Relaxed point defects in Cu2HgSnSe3S (Cm)

Each is one defect in a periodic cell, named by the atoms that it adds and removes. Nearby atoms may have rearranged, and its site needn't be the most stable one. Unless it was free, the lattice is the bulk crystal's, which may come from another functional.

One interstitial Cl atom (ClCu12Hg6S6Se18Sn6, charge +1), loosely relaxed in r2SCAN:
49
Lattice="-4.0608 -8.1994 5.6756 4.0608 -8.1994 -5.6756 8.2161 -4.0997 5.6737" pbc="T T T"
S 4.16 -9.229 -4.032
Sn 2.145 -8.373 -2.89
Se 2.049 -6.293 -1.325
Se 1.981 -10.282 -1.196
Se 6.193 -10.456 -1.147
Cu 4.142 -14.233 -0.015
Cu 4.077 -10.429 0.022
Cu 8.297 -10.125 0.03
Cu 4.054 -6.056 -0.003
Se 8.428 -12.32 1.089
Se 0.05 -11.949 1.116
Se 4.19 -8.24 1.085
Se 0.092 -4.272 1.093
S 4.036 -12.345 1.196
S 8.165 -8.188 1.158
S 4.014 -4.129 1.172
S -0.055 -8.153 1.267
Cl 0.124 -14.877 1.5
Sn 6.246 -16.32 2.639
Hg 6.226 -12.24 2.6
Sn 2.105 -12.322 2.736
Sn 6.216 -8.202 2.676
Hg 10.208 -8.278 2.756
Hg 2.111 -8.245 2.751
Sn 2.114 -4.136 2.753
Hg 2.455 -16.505 3.052
Se 6.164 -18.323 4.244
Se 6.12 -14.334 4.282
Se -1.969 -10.223 4.344
Se 6.187 -10.19 4.31
Se 6.185 -6.193 4.275
Se -1.92 -6.146 4.296
Se 2.067 -14.281 4.434
Se 2.079 -10.341 4.378
Se 2.113 -6.132 4.367
Cu 8.255 -17.863 5.225
Cu 8.22 -6.328 5.515
Cu 8.109 -13.986 5.573
Cu 8.218 -10.487 5.596
Cu 4.154 -10.127 5.596
Cu 4.18 -6.256 5.622
Cu 4.141 -14.458 5.662
Cu 0.046 -10.4 5.69
Se 4.252 -12.28 6.751
Se 0.129 -8.206 6.758
S 4.101 -8.192 6.767
Hg 2.098 -12.272 8.312
Sn 6.187 -12.291 8.436
Hg 6.125 -8.14 8.352

One interstitial Cl atom (ClCu12Hg6S6Se18Sn6, atomic moments summing to 0.8 μB), loosely relaxed in r2SCAN:
49
Lattice="-4.0608 -8.1994 5.6756 4.0608 -8.1994 -5.6756 8.2161 -4.0997 5.6737" pbc="T T T"
S 4.001 -8.02 -4.287
Sn 2.029 -8.202 -2.817
Se 6.238 -10.261 -1.154
Se 2.15 -10.201 -1.196
Se 2.018 -6.202 -1.204
Cu 4.047 -14.211 -0.068
Cu 4.191 -10.351 0.114
Cu 8.279 -10.121 0.094
Cu 4.088 -6.03 0.068
Se 8.317 -12.328 1.145
S 0.026 -8.854 1.132
S 4.002 -12.322 1.195
Se 4.249 -8.184 1.211
S 8.198 -8.186 1.249
S 4.023 -4.077 1.212
Se 0.019 -12.48 1.305
Se 0.122 -3.252 1.321
Cl -0.468 -6.01 1.758
Sn 6.182 -16.45 2.68
Hg 6.112 -12.332 2.665
Hg 2.012 -8.207 2.703
Sn -1.824 -8.069 2.687
Hg 10.047 -16.317 2.821
Sn 2.118 -12.309 2.809
Sn 6.279 -8.201 2.81
Sn 2.089 -3.948 2.77
Hg 2.123 -16.391 2.862
Hg 10.155 -8.083 2.935
Se 6.147 -18.422 4.337
Se 6.186 -14.478 4.309
Se 6.229 -10.27 4.348
Se 2.041 -6.051 4.325
Se 2.093 -10.298 4.41
Se -1.983 -10.032 4.4
Se 6.174 -6.146 4.377
Se 2.1 -14.269 4.48
Se -2.149 -6.181 4.506
Cu 8.253 -14.731 5.5
Cu 8.267 -11.138 5.466
Cu 8.235 -5.513 5.522
Cu 4.186 -10.151 5.643
Cu 4.081 -6.271 5.624
Cu 8.12 -18.595 5.709
Cu 4.197 -14.491 5.703
Cu 0.051 -10.367 5.695
Se 4.327 -12.304 6.789
Se 0.091 -8.184 6.785
S 4.06 -8.21 6.802
Hg 2.135 -12.295 8.3

One interstitial B atom (BCu12Hg6S6Se18Sn6, charge +3), loosely relaxed in r2SCAN:
49
Lattice="-4.0608 -8.1994 5.6756 4.0608 -8.1994 -5.6756 8.2161 -4.0997 5.6737" pbc="T T T"
S 4.007 -8.202 -4.525
Hg 2.552 -11.815 -2.907
Se 6.098 -10.265 -1.325
Se 2.085 -6.213 -1.277
Se 1.979 -10.058 -1.228
Cu 4.076 -10.293 -0.063
Cu 4.11 -6.009 0.022
Cu -0.036 -10.229 0.069
Cu 8.033 -10.091 0.097
Cu 0.136 -1.96 0.095
Cu 4.551 -14.187 0.375
Se 0.218 -4.206 1.028
Se 0.123 -12.375 1.097
S 3.999 -12.213 1.122
S -0.012 -8.26 1.142
Se 4.216 -8.166 1.093
Se 8.213 -12.248 1.189
S 4.065 -4.091 1.175
S 8.132 -8.198 1.285
Hg 1.99 -16.345 2.714
Hg 6.008 -12.358 2.717
Sn 2.125 -12.317 2.725
Sn 10.292 -12.226 2.706
Sn -1.814 -8.485 2.745
Hg 2.113 -8.254 2.668
Sn 6.167 -8.229 2.755
Sn 2.159 -4.068 2.753
Sn 5.984 -16.462 2.9
Hg 5.801 -4.227 2.984
Se -2.375 -6.159 3.866
Se 2.089 -10.304 4.34
Se 6.224 -10.245 4.344
Se 2.09 -6.124 4.314
Se 6.156 -14.398 4.421
Se 2.058 -14.272 4.387
Se 5.998 -18.441 4.502
Se -1.935 -10.318 4.457
Se 6.313 -6.306 4.471
Cu 4.201 -5.708 5.218
Cu 4.072 -14.891 5.375
Cu 4.164 -10.079 5.465
Cu 8.096 -18.595 5.615
Cu 8.244 -10.469 5.616
Cu 0.118 -10.378 5.687
Se 0.09 -8.187 6.768
Se 4.164 -11.982 7.111
S 4.087 -8.631 7.253
B 4.617 -10.236 7.963
Hg 6.227 -16.492 8.37

One interstitial B atom (BCu12Hg6S6Se18Sn6, charge +1), loosely relaxed in r2SCAN:
49
Lattice="-4.0608 -8.1994 5.6756 4.0608 -8.1994 -5.6756 8.2161 -4.0997 5.6737" pbc="T T T"
S 3.933 -8.247 -4.454
Hg 2.388 -12.323 -2.664
Se 6.042 -10.303 -1.262
Se 1.99 -6.181 -1.328
Se 1.894 -10.163 -1.248
Cu 3.961 -10.379 -0.055
Cu 8.051 -10.17 0.003
Cu 4.029 -6.002 -0.036
Cu 4.054 -14.312 0.13
Cu 0.048 -6.224 0.068
Cu 0.146 -1.976 0.112
Se 4.092 -8.198 1.017
S 8.253 -8.191 1.044
Se 0.078 -12.279 1.129
Se 8.218 -12.326 1.137
S 3.955 -12.278 1.166
S -0.085 -8.137 1.246
Se 0.273 -4.114 1.244
S 4.082 -4.125 1.206
Se 4.186 -16.408 1.297
Sn 6.256 -8.203 2.338
Hg 6.025 -12.785 2.521
Hg 2.012 -16.431 2.699
Sn 6.442 -16.352 2.809
Sn 2.063 -12.269 2.773
Sn 10.234 -12.31 2.76
Sn -2.001 -8.174 2.804
Hg 2.027 -8.175 2.751
Sn 2.264 -4.119 2.874
Se 1.976 -14.288 4.344
Se 6.267 -9.999 4.272
Se 6.292 -6.49 4.336
Se 2.043 -10.268 4.405
Se -1.958 -10.181 4.417
Se 6.062 -14.324 4.544
Se -2.068 -6.24 4.494
Se 2.044 -6.137 4.469
Se 6.083 -18.381 4.571
B 5.803 -8.253 5.144
Cu 3.96 -14.461 5.604
Cu 4.056 -10.264 5.67
Cu 4.093 -6.246 5.672
Cu 8.152 -18.599 5.752
Cu 8.109 -14.172 5.766
Cu 0.059 -10.32 5.813
S 4.755 -8.263 6.595
Se 4.214 -12.349 6.818
Hg 2.125 -11.721 8.226
Hg 6.188 -16.339 8.434

One interstitial B atom (BCu12Hg6S6Se18Sn6, charge -1), loosely relaxed in r2SCAN:
49
Lattice="-4.0608 -8.1994 5.6756 4.0608 -8.1994 -5.6756 8.2161 -4.0997 5.6737" pbc="T T T"
S 4.086 -8.307 -4.266
Se 6.141 -10.323 -1.257
Se 1.963 -6.175 -1.263
Se 2.103 -10.158 -1.246
Cu 8.312 -10.617 -0.293
Cu 4.071 -14.077 -0.012
Cu 4.032 -6.025 0.048
Cu 4.134 -10.219 0.115
Cu 0.32 -14.516 0.357
S 3.906 -4.025 1.148
Se 8.194 -12.419 1.232
Se 0.141 -12.261 1.172
S 4.024 -12.201 1.214
S -0.113 -8.211 1.232
Se -0.017 -4.103 1.174
Se 4.265 -8.101 1.258
Hg 5.984 -4.37 2.591
Hg 10.033 -16.314 2.744
Hg 10.136 -8.254 2.669
Hg 2.071 -8.188 2.667
Sn 6.571 -8.068 2.74
Sn 2.008 -4.084 2.75
Sn 5.934 -16.122 2.79
Sn 10.262 -12.276 2.791
Sn 2.128 -12.243 2.79
Hg 6.103 -11.765 2.755
Hg 2.168 -16.366 2.851
Se 6.286 -13.995 4.196
Se -2.171 -10.213 4.332
Se 2.065 -14.232 4.441
Se 1.976 -10.259 4.403
Se -2.029 -6.154 4.362
Se 2.013 -6.073 4.366
Se 6.016 -6.166 4.51
Se 6.547 -19.011 4.648
B 5.583 -17.353 4.609
Se 6.016 -9.954 4.555
Cu 4.273 -14.371 5.445
Cu 8.235 -14.206 5.632
Cu -0.124 -10.314 5.592
Cu 8.101 -10.386 5.699
Cu 3.973 -6.373 5.725
Cu 8.103 -6.027 5.72
Cu 3.952 -10.146 5.781
S 4.802 -16.534 6.035
Se 0.005 -8.093 6.681
Se 4.144 -12.365 6.794
S 3.847 -8.23 6.991
Sn 6.153 -12.276 8.423

One interstitial B atom (BCu12Hg6S6Se18Sn6, atomic moments summing to 0.7 μB), loosely relaxed in r2SCAN:
49
Lattice="-4.0608 -8.1994 5.6756 4.0608 -8.1994 -5.6756 8.2161 -4.0997 5.6737" pbc="T T T"
S 3.947 -8.23 -4.428
Se 1.849 -10.207 -1.308
Se 1.965 -6.155 -1.335
Se 6.021 -10.312 -1.229
Cu 3.902 -10.389 -0.075
Cu 8.063 -10.191 -0.015
Cu 3.995 -5.975 -0.03
Cu -0.056 -14.487 0.087
Cu 4.054 -14.309 0.134
Cu 0.027 -6.242 0.09
Cu 0.129 -1.973 0.132
Se 3.928 -8.192 0.91
S 8.385 -8.201 0.962
Se 0.087 -12.272 1.149
Se 8.231 -12.306 1.14
S 3.957 -12.273 1.16
S 4.084 -4.121 1.23
Se 4.197 -16.4 1.313
S -0.079 -8.153 1.277
Se 0.291 -4.12 1.253
Sn 6.26 -8.176 2.236
Hg 6.037 -12.713 2.528
Hg 2.025 -16.438 2.726
Sn 6.461 -16.335 2.818
Sn 2.071 -12.257 2.779
Sn 10.234 -12.295 2.773
Sn -1.997 -8.187 2.815
Hg 2.081 -8.181 2.762
Hg -1.725 -4.161 2.945
Sn 2.262 -4.131 2.898
Se 1.948 -14.277 4.349
Se 6.272 -10.009 4.318
Se 2.054 -10.277 4.437
Se -1.951 -10.179 4.443
Se 6.31 -6.459 4.407
Se 6.104 -18.395 4.545
Se 6.064 -14.284 4.522
Se -2.063 -6.245 4.491
Se 2.057 -6.145 4.499
B 5.827 -8.247 5.13
Cu 3.947 -14.473 5.569
Cu 4.096 -10.311 5.676
Cu 4.122 -6.228 5.689
Cu 8.104 -14.173 5.769
Cu 0.063 -10.319 5.834
S 4.736 -8.278 6.564
Se 4.224 -12.402 6.828
Hg 2.153 -11.757 8.234
Hg 6.139 -16.314 8.426

One interstitial B atom (BCu12Hg6S6Se18Sn6, charge +2, atomic moments summing to 0.7 μB), loosely relaxed in r2SCAN:
49
Lattice="-4.0608 -8.1994 5.6756 4.0608 -8.1994 -5.6756 8.2161 -4.0997 5.6737" pbc="T T T"
S 3.951 -8.21 -4.524
Hg 2.478 -11.843 -2.95
Se 6.086 -10.264 -1.317
Se 2.088 -6.217 -1.284
Se 1.961 -10.086 -1.226
Cu 4.058 -10.316 -0.059
Cu 8.074 -10.073 0.029
Cu 0.056 -6.372 -0.035
Cu 4.096 -6.017 0.037
Cu -0.048 -10.2 0.095
Cu 0.108 -1.968 0.091
Cu 4.465 -14.201 0.351
Se 0.1 -12.37 1.098
S 3.997 -12.223 1.144
Se 4.207 -8.185 1.103
Se 0.233 -4.205 1.052
Se 8.192 -12.212 1.182
S 0.035 -8.242 1.199
S 4.081 -4.113 1.207
S 8.108 -8.208 1.269
Hg 1.984 -16.371 2.673
Hg 6.013 -12.428 2.737
Sn 2.105 -12.324 2.728
Sn 10.259 -12.245 2.714
Hg 2.142 -8.248 2.734
Sn 6.086 -16.267 2.792
Sn -1.792 -8.497 2.777
Sn 6.167 -8.232 2.762
Sn 2.173 -4.07 2.773
Hg 5.9 -4.142 2.996
Se -2.377 -6.21 3.934
Se 6.29 -10.263 4.307
Se 6.026 -18.331 4.418
Se 2.007 -14.296 4.362
Se 2.079 -10.33 4.367
Se 2.08 -6.112 4.356
Se -1.948 -10.357 4.465
Se 6.286 -6.298 4.46
Se 6.08 -14.276 4.583
Cu 4.198 -5.673 5.231
Cu 4.206 -10.141 5.346
Cu 3.99 -14.848 5.415
Cu 8.077 -18.598 5.619
Cu 0.107 -10.404 5.714
Se -0.007 -8.2 6.716
Se 4.228 -12.018 7.096
S 4.282 -8.712 7.153
B 4.701 -10.265 7.95
Hg 6.187 -16.486 8.362
